Relaxed structures from a DFT study of these cases:
- an O vacancy with added 2 H near the interface of amorphous HfO2 on amorphous InGa3Zn2O8
- an O vacancy near the interface of amorphous HfO2 on amorphous InGa3Zn2O8

They can include metastable forms and reference structures, such as a clean host or a free molecule. Learned potentials proposed many of the starting structures, and made any amorphous part.

A periodic cell (Ga30H2Hf40In10O159Zn20), relaxed in HSE06:
261
Lattice="11 0 0 0 11 0 0 0 25.96" pbc="T T T"
O 6.239 8.405 0.008
Ga 0.86 4.838 0.161
O 0.64 1.349 0.418
Ga 1.787 9.376 0.573
O 4.297 -0.001 0.67
O 4.492 5.746 0.742
O 10.268 5.848 0.924
O 0.442 8.131 0.858
O 3.418 8.466 0.911
Zn 4.771 1.898 1.01
In 9.758 2.458 1.121
O 7.721 9.968 1.265
O 1.813 5.528 1.641
Zn 7.302 0.851 1.682
O 7.175 5.86 1.698
Zn 7.067 7.979 1.767
In 9.782 9.807 1.823
O 1.044 10.388 1.968
O 6.218 2.643 2.147
Zn 5.69 4.594 2.08
Ga 4.494 9.79 2.097
Ga 1.404 1.308 2.161
O 3.152 2.045 2.198
Ga 0.497 6.785 2.249
O 0.587 3.049 2.404
O 8.992 7.791 2.359
O 9.34 0.864 2.475
Ga 8.879 5.641 2.547
In 3.45 6.782 2.453
O 8.908 3.751 2.568
Zn 2.606 3.865 2.704
O 5.209 8.099 2.853
O 5.776 0.072 2.977
O 1.707 7.864 3.134
O 4.207 4.939 3.376
O 10.583 5.816 3.538
O 3.342 10.182 3.485
Zn 7.54 2.899 3.624
Zn 4.04 1.026 3.721
Ga 1.505 9.67 3.733
Ga 0.137 4.092 3.891
O 10.273 9.66 3.977
O 1.159 0.786 4.089
O 8.181 6.078 4.31
In 10.073 0.809 4.506
In 9.018 7.993 4.502
Ga 6.729 10.693 4.479
O 1.874 4.305 4.567
Ga 5.413 7.924 4.707
O 7.067 8.926 4.693
O 8.011 1.005 4.944
O 3.455 6.937 4.881
O 10.238 2.994 5.056
O 6.59 3.611 5.095
Ga 3.432 5.094 5.16
O 3.668 1.996 5.282
Ga 7.194 5.238 5.561
O 1.587 9.332 5.583
O 5.879 6.489 5.712
O 5.847 0.294 5.975
In 1.872 1.325 6.024
Ga 2.732 8.056 6.123
Zn 5.048 2.952 6.167
O 4.535 8.754 6.324
O 9.709 7.943 6.458
O 10.784 0.373 6.558
Zn 10.993 9.366 6.688
Ga 7.446 1.161 6.767
Ga 10.411 3.445 6.824
O 4.046 4.574 6.832
Ga 4.686 10.444 7.095
O 1.013 2.684 7.346
O 7.915 5.248 7.283
O 10.504 5.186 7.343
O 2.98 0.093 7.406
Zn 5.644 7.306 7.398
O 6.308 2.379 7.571
O 9.063 2.369 7.598
Ga 9.102 6.668 7.635
O 1.997 7.458 7.689
O 8.295 10.822 7.791
Ga 9.918 0.676 8.228
O 7.38 7.713 8.225
Zn 0.892 5.934 8.329
O 5.752 10.458 8.574
In 7.653 3.675 8.688
O 0.347 9.9 8.672
Ga 4.159 4.731 8.767
Ga 7.412 9.483 8.834
O 4.517 6.739 8.859
Ga 2.136 10.455 8.928
Zn 1.718 2.73 9.061
O 3.723 2.931 9.145
Zn 5.487 1.578 9.159
O 10.157 6.978 9.246
Ga 2.826 7.466 9.404
O 3.414 9.264 9.511
O 5.954 4.7 9.552
O 2.369 5.539 9.618
Ga 10.682 8.785 10.048
O 1.877 0.847 10.067
O 9.927 1.064 10.064
O 7.164 2.13 10.115
O 8.885 9.427 10.128
In 6.268 6.705 10.165
O 8.798 4.263 10.438
O 6.352 8.899 10.457
O 1.343 7.915 10.556
Ga 4.804 9.949 10.618
O 4.822 0.757 10.73
O 1.07 3.335 10.749
Ga 9.464 5.964 10.699
Ga 8.327 1.022 11.009
In 3.339 2.06 11.157
O 8.068 6.981 11.158
Zn 0.429 0.457 11.325
Ga 1.84 4.916 11.484
Zn 7.257 3.527 11.603
Ga 7.858 8.909 11.649
O 3.515 4.056 11.728
O 10.833 5.423 11.776
O 0.036 9.618 11.845
O 5.075 6.702 11.871
In 10.335 3.212 12.016
O 7.61 10.806 12.186
O 4.368 9.438 12.313
Ga 1.262 8.116 12.438
O 8.474 2.198 12.488
Ga 4.751 5.078 12.525
O 2.109 6.405 12.756
O 0.175 1.5 12.904
O 2.968 1.145 12.975
O 6.208 4.109 13.026
Zn 5.567 8.181 13.125
O 1.246 3.987 13.352
O 7.474 8.411 13.353
H 8.939 5.805 13.472
O 10.742 7.67 13.511
Zn 3.41 10.34 13.624
Zn 10.237 9.555 13.76
H 9.91 3.999 13.929
Hf 0.046 5.698 13.883
Hf 1.715 2.219 14.044
O 2.224 8.662 14.031
Hf 7.463 0.765 14.081
O 4.263 5.247 14.355
Zn 8.285 6.967 14.361
O 5.838 2.004 14.745
Hf 3.172 6.929 14.674
O 8.893 10.601 14.735
O 4.947 7.909 14.945
Hf 5.609 3.956 15.095
O 0.406 10.467 15.062
O 8.643 2.091 15.265
O 1.578 5.793 15.289
O 6.121 10.589 15.259
O 3.261 2.632 15.504
O 3.251 10.661 15.537
O 7.286 4.943 15.635
O 10.06 5.768 15.718
O 0.708 1.939 15.763
Hf 10.061 0.73 16.017
Hf 9.098 3.981 15.967
Hf 4.663 0.953 16.114
O 7.924 7.764 16.102
Hf 1.626 9.38 16.167
Hf 6.176 8.807 16.401
O 2.784 7.644 16.595
O 0.036 7.995 16.747
O 0 3.939 17.054
O 5.419 3.922 17.106
Hf 0.684 6.086 17.076
Hf 1.923 2.9 17.182
O 10.089 10.296 17.466
O 6.007 1.161 17.614
O 5.503 7.128 17.568
Hf 9.156 8.381 17.678
O 9.63 1.764 17.818
O 8.446 4.17 17.793
Hf 6.819 5.559 17.839
O 3.546 1.764 17.873
O 7.504 9.586 17.867
O 4.957 9.662 17.894
O 2.17 10.007 17.923
O 2.194 4.773 17.985
Hf 3.707 8.02 18.446
O 1.125 1.715 18.608
O 8.265 6.752 18.665
Hf 5.311 2.758 18.841
Hf 10.14 3.546 18.947
O 10.779 5.654 18.919
O 1.691 7.444 19.004
Hf 10.1 0.339 19.201
Hf 6.433 10.85 19.18
Hf 2.711 0.415 19.327
O 6.14 4.675 19.488
O 10.139 8.348 19.512
O 3.857 6.354 19.652
O 6.949 2.035 19.815
Hf 1.806 5.56 19.923
O 4.666 0.881 19.978
O 3.313 9.359 20.094
O 8.382 10.734 20.066
O 0.788 10.71 20.169
O 0.79 3.814 20.335
O 8.934 4.444 20.319
O 9.929 1.984 20.427
O 4.195 3.387 20.443
Hf 9.468 6.444 20.442
Hf 0.958 8.702 20.494
O 6.15 9.692 20.892
O 2.403 1.496 21.149
Hf 4.739 5.279 21.203
Hf 7.576 3.255 21.277
O 0.413 6.727 21.264
O 8.061 7.634 21.313
Hf 0.602 2.181 21.522
O 2.668 5.562 21.75
Hf 8.102 9.584 21.769
Hf 4.393 9.017 21.876
O 10.266 9.404 21.912
Hf 4.227 1.967 22.018
O 6.633 4.891 22.014
O 5.277 7.144 22.005
O 2.285 8.402 22.125
O 6.227 2.134 22.519
O 9.129 5.713 22.53
O 4.288 10.933 22.544
O 8.704 2.759 22.893
O 4.237 3.939 22.909
Hf 7.224 6.668 22.962
O 0.511 3.393 23.11
Hf 1.637 6.744 23.069
O 0.436 0.885 23.242
O 7.098 8.721 23.417
O 8.665 10.701 23.453
Hf 10.65 10.108 23.713
Hf 9.708 4.286 23.797
O 3.183 1.68 24.019
O 0.368 8.191 23.981
O 4.235 8.898 24.023
Hf 7.105 2.224 24.416
O 3.09 6.332 24.411
O 0.292 5.766 24.484
O 5.774 5.961 24.478
Hf 3.946 10.838 24.575
O 6.11 0.309 24.718
Hf 1.287 2.13 24.683
Hf 4.138 4.472 24.784
O 8.395 6.786 24.769
O 8.031 4.004 24.946
O 1.939 10.324 24.988
Hf 7.493 9.896 25.099
O 5.427 3.011 25.413
Hf 10.187 7.344 25.38
Hf 4.604 7.441 25.372
O 10.673 3.479 25.513
O 2.325 3.798 25.465
O 9.604 9.419 25.468
Zn 7.245 5.524 25.792
O 8.233 1.395 25.906

A periodic cell (Ga30H2Hf40In10O159Zn20, charge +1, net moment 1 μB), relaxed in HSE06:
261
Lattice="11 0 0 0 11 0 0 0 25.96" pbc="T T T"
Ga 0.879 4.861 0.216
O 0.653 1.356 0.391
Ga 1.834 9.36 0.571
O 4.316 0.009 0.657
O 4.545 5.759 0.728
O 0.602 8.02 0.8
O 3.483 8.481 0.917
Zn 4.784 1.911 1.016
O 10.286 5.841 0.961
In 9.757 2.462 1.111
O 7.717 9.998 1.308
Zn 7.303 0.881 1.717
O 1.855 5.526 1.686
O 7.208 5.881 1.716
Zn 7.109 7.991 1.793
In 9.787 9.856 1.85
O 1.023 10.371 1.926
Ga 1.409 1.312 2.145
O 6.247 2.63 2.147
Zn 5.753 4.592 2.134
Ga 4.52 9.796 2.1
O 3.162 2.046 2.181
Ga 0.529 6.786 2.282
O 9.07 7.823 2.325
O 0.602 3.058 2.386
O 9.348 0.891 2.479
O 8.9 3.737 2.549
Ga 8.913 5.615 2.549
In 3.481 6.794 2.468
Zn 2.648 3.861 2.712
O 5.246 8.1 2.855
O 5.775 0.067 2.993
O 1.72 7.877 3.163
O 4.252 4.94 3.373
O 3.33 10.188 3.448
O 10.604 5.806 3.558
Zn 4.051 1.019 3.703
Zn 7.591 2.851 3.651
Ga 1.497 9.688 3.722
Ga 0.187 4.084 3.898
O 10.313 9.674 3.988
O 1.169 0.777 4.054
O 8.191 6.089 4.293
In 10.09 0.816 4.522
In 9.075 7.984 4.487
Ga 6.749 10.675 4.48
O 1.919 4.31 4.564
Ga 5.478 7.906 4.704
O 7.121 8.912 4.675
O 8.017 1.012 4.929
O 3.487 6.938 4.869
O 10.249 2.981 5.031
O 6.609 3.599 5.081
Ga 3.484 5.093 5.158
O 3.696 1.948 5.283
Ga 7.226 5.221 5.549
O 1.642 9.396 5.591
O 5.891 6.455 5.708
O 5.886 0.25 6
In 1.912 1.226 6.008
Zn 5.082 2.911 6.14
Ga 2.788 8.1 6.084
O 4.594 8.739 6.336
O 9.766 7.926 6.441
O 10.815 0.357 6.581
Zn 0.03 9.359 6.697
Ga 7.452 1.141 6.761
Ga 10.469 3.407 6.801
O 4.085 4.533 6.831
Ga 4.741 10.416 7.14
O 1.097 2.677 7.271
O 7.924 5.224 7.285
O 10.521 5.168 7.255
Zn 5.669 7.269 7.401
O 3.042 0.076 7.463
O 6.317 2.352 7.58
O 9.111 2.356 7.598
Ga 9.116 6.649 7.59
O 2.079 7.494 7.671
O 8.315 10.801 7.764
Zn 0.985 5.939 8.067
Ga 9.912 0.672 8.23
O 7.411 7.687 8.202
O 5.784 10.434 8.649
In 7.695 3.623 8.667
Ga 4.222 4.666 8.73
O 0.408 9.827 8.7
Ga 7.446 9.453 8.801
O 4.566 6.669 8.887
Zn 1.833 2.537 8.963
Ga 2.195 10.378 8.952
Zn 5.459 1.559 9.197
O 3.775 2.89 9.233
O 10.231 6.935 9.18
Ga 2.876 7.444 9.404
O 2.387 5.498 9.463
O 6.005 4.609 9.615
O 3.485 9.222 9.588
Ga 10.719 8.661 10.01
O 1.896 0.754 10.112
O 9.899 1.039 10.093
O 7.189 2.034 10.087
O 8.909 9.384 10.072
In 6.296 6.627 10.183
O 8.9 4.163 10.452
O 6.385 8.798 10.487
O 1.028 3.239 10.567
Ga 9.588 5.871 10.587
O 1.43 7.85 10.62
Ga 4.878 9.925 10.68
O 4.83 0.746 10.826
Ga 8.287 0.915 11.052
Ga 1.751 4.854 11.109
O 8.173 6.879 11.087
Zn 0.39 0.204 11.237
In 3.289 2 11.268
Zn 7.102 3.414 11.527
Ga 7.931 8.784 11.574
In 10.309 2.971 11.723
O 0.02 5.471 11.678
O 3.283 4.056 11.813
O 10.895 9.418 11.851
O 5.182 6.638 11.96
O 7.644 10.657 12.237
O 4.577 9.438 12.427
O 8.36 2.164 12.509
Ga 1.215 8.109 12.504
Ga 4.571 5.068 12.561
O 10.951 1.254 12.747
H 8.018 5.745 12.662
O 6.005 3.978 12.939
O 2.212 6.431 12.921
O 2.793 1.021 13.023
H 8.03 5.162 13.143
Zn 5.74 8.119 13.183
O 0.752 3.647 13.384
O 7.781 8.185 13.363
O 10.726 7.52 13.576
Zn 3.481 10.298 13.648
Zn 9.677 9.137 13.666
Hf 0.419 5.593 13.79
Hf 7.383 0.717 14.097
Hf 1.316 1.806 14.112
O 2.161 8.714 14.11
O 4.255 5.243 14.444
Zn 8.25 6.662 14.633
O 5.687 1.977 14.736
O 8.932 10.561 14.723
O 9.724 5.286 14.805
Hf 3.222 6.986 14.754
Hf 5.704 3.982 15.038
O 5.013 7.914 14.976
O 0.67 0.008 15.198
O 8.42 2.032 15.303
O 6.145 10.576 15.295
O 1.607 5.774 15.416
O 2.839 2.377 15.524
O 7.303 5.016 15.565
O 3.372 10.514 15.601
O 0.061 2.401 15.698
Hf 9.279 3.765 16.011
Hf 9.935 0.73 16.053
Hf 4.567 1.01 16.149
O 7.913 7.739 16.218
Hf 1.607 9.517 16.176
Hf 6.182 8.853 16.494
O 2.729 7.682 16.668
O 10.958 7.957 16.683
O 5.411 3.894 17.028
O 0.028 4.293 17.1
Hf 1.806 3.027 17.155
Hf 0.958 6.301 17.296
O 10.194 10.33 17.485
O 5.922 1.177 17.626
O 5.478 7.157 17.592
O 8.503 4.296 17.72
O 9.531 1.881 17.803
Hf 6.861 5.621 17.811
Hf 9.164 8.428 17.762
O 3.482 1.904 17.906
O 7.554 9.69 17.874
O 2.187 10.083 17.926
O 5.004 9.665 18.014
O 2.294 4.808 18.096
O 1.01 1.787 18.505
Hf 3.732 8.075 18.517
O 8.267 6.814 18.718
Hf 5.278 2.831 18.829
Hf 10.145 3.686 18.986
O 10.836 5.762 19
O 1.704 7.471 19.008
Hf 10.106 0.462 19.195
Hf 6.441 10.938 19.239
Hf 2.694 0.511 19.345
O 6.114 4.742 19.416
O 10.183 8.4 19.545
O 6.934 2.078 19.794
O 3.866 6.466 19.762
O 4.641 0.936 19.988
Hf 1.833 5.593 20.056
O 3.265 9.431 20.126
O 8.424 10.801 20.091
O 0.778 10.807 20.159
O 8.897 4.521 20.279
O 9.907 2.089 20.437
O 0.789 3.865 20.36
O 4.218 3.458 20.471
Hf 9.499 6.508 20.493
Hf 0.976 8.795 20.574
O 6.186 9.78 20.957
O 2.377 1.614 21.13
Hf 7.609 3.263 21.291
Hf 4.783 5.327 21.253
O 0.469 6.795 21.311
O 8.101 7.713 21.329
Hf 0.563 2.241 21.586
O 2.7 5.59 21.843
Hf 8.157 9.65 21.816
Hf 4.403 9.065 21.907
O 10.349 9.473 21.941
Hf 4.223 2.028 22.042
O 6.683 4.927 21.986
O 5.335 7.203 22.037
O 2.309 8.457 22.177
O 6.244 2.159 22.498
O 9.174 5.74 22.473
O 4.248 10.982 22.535
O 8.717 2.837 22.92
O 4.293 3.986 22.938
Hf 7.275 6.709 22.971
O 0.483 3.468 23.138
Hf 1.661 6.792 23.148
O 0.471 0.933 23.256
O 7.249 8.734 23.487
O 8.738 10.755 23.491
Hf 10.716 10.146 23.781
Hf 9.674 4.396 23.884
O 3.181 1.726 24.02
O 0.342 8.204 23.991
O 4.31 8.943 24.029
Hf 7.111 2.224 24.419
O 3.138 6.392 24.444
O 0.329 5.796 24.529
O 5.826 5.987 24.469
Hf 3.942 10.876 24.578
O 6.101 0.326 24.674
Hf 1.29 2.211 24.695
O 8.508 6.577 24.731
Hf 4.17 4.513 24.83
O 8.044 3.948 25.043
O 1.94 10.292 24.965
Hf 7.535 9.988 25.156
O 5.437 3.016 25.412
Hf 10.207 7.364 25.434
Hf 4.678 7.479 25.388
O 10.687 3.511 25.536
O 2.348 3.846 25.48
O 9.641 9.423 25.527
Zn 7.233 5.5 25.822
O 8.232 1.307 25.871
O 6.339 8.407 25.957
